Relaxed structures from a DFT study of a vacancy of Zn next to interstitial H in ZnO (P63mc)

They can include metastable forms, forms that only their symmetry keeps from distorting, and reference structures, such as a clean host or a free molecule. Many lattices were held, and may come from another functional. Learned potentials proposed many of the starting structures, and made any amorphous part.

A supercell with the defect (1 H, 70 O and 69 Zn atoms, charge +1, net moment 2 μB), relaxed in HSE06:
140
Lattice="0 11.2078 -5.2115 8.0885 -8.4059 -5.2115 -8.0885 -8.4059 -5.2115" pbc="T T T"
O -0.005 -3.735 -13.651
O -0.003 -9.345 -13.647
Zn 0.036 -7.45 -13.057
Zn 1.614 -4.74 -13.088
Zn -1.62 -4.672 -13.014
Zn -3.227 -1.875 -13.041
Zn 0.007 -1.868 -13.016
Zn 3.228 -1.869 -13.013
O 0.004 -13.074 -11.056
O 0.002 -7.472 -11.068
O 3.228 -7.47 -11.088
O 1.617 -4.674 -11.086
O -3.231 -1.867 -11.057
O -4.65 0.816 -11.137
O -1.616 0.93 -11.055
O 1.62 0.927 -11.053
O 4.861 0.929 -11.053
O -1.611 -10.275 -11.046
O 1.62 -10.277 -11.044
O -3.231 -7.468 -11.046
O -1.615 -4.667 -11.044
O 0.001 -1.868 -11.043
O 3.234 -1.869 -11.04
H -7.341 1.366 -10.529
Zn -0.088 -14.899 -10.379
Zn -1.623 -12.134 -10.424
Zn 1.619 -12.133 -10.414
Zn 0.006 -9.329 -10.43
Zn -1.603 -6.539 -10.43
Zn 1.619 -6.535 -10.444
Zn -3.225 -3.743 -10.418
Zn 0.016 -3.743 -10.433
Zn 3.218 -3.744 -10.432
Zn -4.856 -1.032 -10.378
Zn -1.608 -0.94 -10.417
Zn 1.618 -0.936 -10.412
Zn 4.845 -0.939 -10.415
Zn -3.154 1.919 -10.379
Zn 0.015 1.865 -10.423
Zn 3.231 1.862 -10.426
Zn 6.407 1.904 -10.386
O -6.494 1.856 -8.555
O 3.239 -9.339 -8.451
O -4.844 -6.531 -8.451
O 1.619 -6.537 -8.459
O 4.849 -6.54 -8.455
O 4.856 4.667 -8.452
O -1.614 -12.145 -8.445
O 1.618 -12.144 -8.442
O -3.227 -9.336 -8.448
O 0.005 -9.339 -8.448
O -1.612 -6.533 -8.448
O -6.471 -3.734 -8.449
O -3.234 -3.727 -8.441
O 0.003 -3.735 -8.45
O 3.23 -3.738 -8.447
O 6.469 -3.732 -8.446
O -4.855 -0.938 -8.438
O -1.62 -0.933 -8.442
O 1.615 -0.931 -8.43
O 4.851 -0.935 -8.439
O -3.238 1.871 -8.438
O -0.008 1.866 -8.444
O 3.235 1.867 -8.445
O 6.465 1.868 -8.436
O -4.854 4.669 -8.437
O -1.622 4.673 -8.45
O 1.616 4.667 -8.449
Zn -4.849 -10.274 -7.932
Zn -4.917 0.968 -7.878
Zn -1.602 -10.276 -7.829
Zn 1.623 -10.273 -7.823
Zn 4.846 -10.277 -7.825
Zn -3.221 -7.463 -7.833
Zn 0.007 -7.47 -7.827
Zn 3.23 -7.472 -7.827
Zn -4.849 -4.657 -7.826
Zn -1.612 -4.664 -7.823
Zn 1.614 -4.675 -7.824
Zn 4.849 -4.671 -7.833
Zn -6.474 -1.869 -7.802
Zn -3.232 -1.86 -7.802
Zn -0.004 -1.872 -7.82
Zn 3.234 -1.874 -7.822
Zn 6.466 -1.867 -7.81
Zn -1.624 0.928 -7.807
Zn 1.614 0.94 -7.819
Zn 4.85 0.93 -7.812
Zn -3.235 3.738 -7.799
Zn -0.005 3.736 -7.826
Zn 3.237 3.735 -7.826
Zn -1.624 6.538 -7.823
Zn 1.618 6.527 -7.831
O -6.471 -7.236 -5.926
O -3.227 -7.468 -5.848
O 0 -7.48 -5.844
O 3.234 -7.48 -5.845
O 6.466 -7.473 -5.847
O -4.855 -4.67 -5.843
O -1.619 -4.664 -5.838
O 1.612 -4.675 -5.838
O 4.86 -4.673 -5.848
O -3.236 -1.864 -5.827
O -0.005 -1.869 -5.832
O 3.241 -1.871 -5.83
O -1.624 0.93 -5.83
O 1.616 0.946 -5.829
O -3.238 3.738 -5.831
O -0.008 3.744 -5.845
O 3.24 3.746 -5.844
O -1.617 6.549 -5.842
O 1.616 6.535 -5.846
O 0.012 9.347 -5.8
Zn 1.616 -0.932 -5.261
Zn -4.767 -6.496 -5.165
Zn -1.595 -6.526 -5.216
Zn 1.618 -6.546 -5.219
Zn 4.833 -6.534 -5.218
Zn -3.231 -3.725 -5.208
Zn 0.001 -3.737 -5.21
Zn 3.236 -3.75 -5.236
Zn -4.856 -0.916 -5.223
Zn -1.621 -0.933 -5.203
Zn 4.865 -0.928 -5.228
Zn -3.256 1.863 -5.228
Zn -0.016 1.878 -5.231
Zn 3.247 1.879 -5.231
Zn -1.628 4.672 -5.212
Zn 1.614 4.652 -5.216
Zn 0 7.399 -5.173
O -3.241 -3.74 -3.232
O 0.003 -3.722 -3.215
O 3.236 -3.742 -3.243
O -1.602 -0.94 -3.21
O 1.627 -0.928 -3.245
O -0.005 1.872 -3.239
Zn 1.621 0.939 -2.721
Zn 0.019 -1.858 -2.64
Zn -1.63 0.94 -2.621
Zn -0.004 3.746 -2.617

A supercell with the defect (1 H, 70 O and 69 Zn atoms, charge +1), relaxed in HSE06:
140
Lattice="0 11.2078 -5.2115 8.0885 -8.4059 -5.2115 -8.0885 -8.4059 -5.2115" pbc="T T T"
O -0.009 -9.356 -13.647
O 0 -3.727 -13.64
Zn 1.627 -4.743 -13.075
Zn 0.004 -7.471 -13.018
Zn -1.626 -4.688 -13.002
Zn 3.225 -1.899 -13.03
Zn -3.235 -1.848 -13.046
Zn 0.005 -1.848 -12.985
O 0.014 -13.092 -11.057
O -1.612 -10.27 -11.055
O -3.232 -7.456 -11.066
O 3.249 -7.485 -11.054
O 1.617 -4.655 -11.066
O 3.227 -1.874 -11.052
O -3.247 -1.848 -11.056
O 4.857 0.927 -11.057
O -1.713 0.956 -11.05
O 1.614 -10.302 -11.023
O -0.01 -7.491 -11.025
O -1.608 -4.663 -11.045
O -0.026 -1.852 -11.023
O 1.587 0.929 -11.044
Zn 1.62 -6.534 -10.468
Zn 1.642 -12.164 -10.4
Zn -1.621 -12.107 -10.424
Zn 0.002 -9.341 -10.402
Zn -1.607 -6.541 -10.426
Zn -3.209 -3.755 -10.414
Zn 0.02 -3.736 -10.42
Zn 3.226 -3.747 -10.427
Zn -1.63 -0.899 -10.403
Zn 1.616 -0.936 -10.418
Zn 4.84 -0.944 -10.43
Zn -0.042 1.871 -10.443
Zn 3.217 1.855 -10.442
Zn 6.424 1.876 -10.391
Zn -3.261 1.996 -10.422
Zn -0.283 -14.803 -10.294
Zn -4.877 -1.254 -10.288
O -3.234 -9.318 -8.469
O -4.834 -6.537 -8.469
O -1.592 -6.515 -8.457
O 1.632 -6.529 -8.466
O -6.461 -3.727 -8.45
O 4.855 -0.938 -8.455
O -3.254 1.868 -8.468
O -0.023 1.872 -8.461
O 3.233 1.879 -8.462
O -4.86 4.652 -8.476
O 4.867 4.686 -8.451
O 1.615 -12.151 -8.432
O -1.609 -12.14 -8.446
O -0.01 -9.345 -8.425
O 3.225 -9.346 -8.436
O 4.872 -6.538 -8.438
O 6.484 -3.754 -8.439
O -3.24 -3.724 -8.441
O 0.011 -3.733 -8.444
O 3.246 -3.743 -8.445
O -4.858 -0.94 -8.423
O -1.638 -0.922 -8.435
O 1.618 -0.928 -8.439
O -6.518 1.839 -8.363
O 6.455 1.867 -8.442
O -1.606 4.671 -8.427
O 1.627 4.681 -8.438
Zn -4.899 -10.17 -7.894
Zn -4.912 0.976 -7.855
Zn 1.605 0.954 -7.851
Zn -1.637 -10.263 -7.822
Zn 1.609 -10.277 -7.812
Zn 4.834 -10.292 -7.831
Zn 0.019 -7.461 -7.834
Zn 3.235 -7.47 -7.841
Zn -3.197 -7.448 -7.832
Zn -4.85 -4.681 -7.823
Zn -1.608 -4.66 -7.817
Zn 1.626 -4.674 -7.816
Zn 4.854 -4.672 -7.811
Zn -6.497 -1.87 -7.77
Zn -3.222 -1.869 -7.773
Zn -0.012 -1.865 -7.847
Zn 3.238 -1.876 -7.84
Zn 6.46 -1.879 -7.82
Zn -1.639 0.949 -7.81
Zn 4.837 0.926 -7.827
Zn -3.234 3.735 -7.817
Zn 0.008 3.729 -7.813
Zn 3.245 3.739 -7.827
Zn -1.626 6.536 -7.817
Zn 1.62 6.551 -7.847
O -5.13 -9.426 -6.008
O -5.869 -8.139 -6.008
O 0.042 -7.473 -5.85
O 3.239 -7.485 -5.854
O 6.467 -7.488 -5.852
O -3.089 -7.389 -5.87
O -0.027 -1.865 -5.871
O 3.253 -1.867 -5.86
O 1.622 0.963 -5.868
O 1.599 6.537 -5.852
O 0 9.341 -5.855
O -4.881 -4.759 -5.84
O 1.64 -4.66 -5.821
O 4.862 -4.668 -5.819
O -1.605 -4.637 -5.84
O -3.258 -1.898 -5.813
O -1.615 0.932 -5.824
O -3.236 3.736 -5.843
O -0.011 3.717 -5.825
O 3.245 3.763 -5.845
O -1.612 6.546 -5.835
H 0.792 9.802 -5.516
Zn 1.608 -0.928 -5.34
Zn -4.752 -6.623 -5.217
Zn -1.519 -6.487 -5.193
Zn 1.637 -6.537 -5.214
Zn 4.81 -6.538 -5.22
Zn -3.257 -3.778 -5.212
Zn 0.013 -3.718 -5.226
Zn 3.244 -3.712 -5.193
Zn -4.863 -0.927 -5.204
Zn -1.638 -0.944 -5.221
Zn 4.86 -0.914 -5.236
Zn 0.004 1.847 -5.191
Zn -3.246 1.867 -5.215
Zn 3.245 1.88 -5.236
Zn 1.598 4.627 -5.217
Zn -1.63 4.667 -5.211
Zn -0.008 7.433 -5.171
O 1.562 -0.963 -3.38
O -3.25 -3.756 -3.234
O -0.006 -3.739 -3.232
O 3.237 -3.662 -3.177
O -1.634 -0.944 -3.231
O 0.066 1.827 -3.176
Zn -0.004 -1.866 -2.692
Zn 1.689 0.844 -2.68
Zn -1.608 0.924 -2.636
Zn 0.018 3.722 -2.627
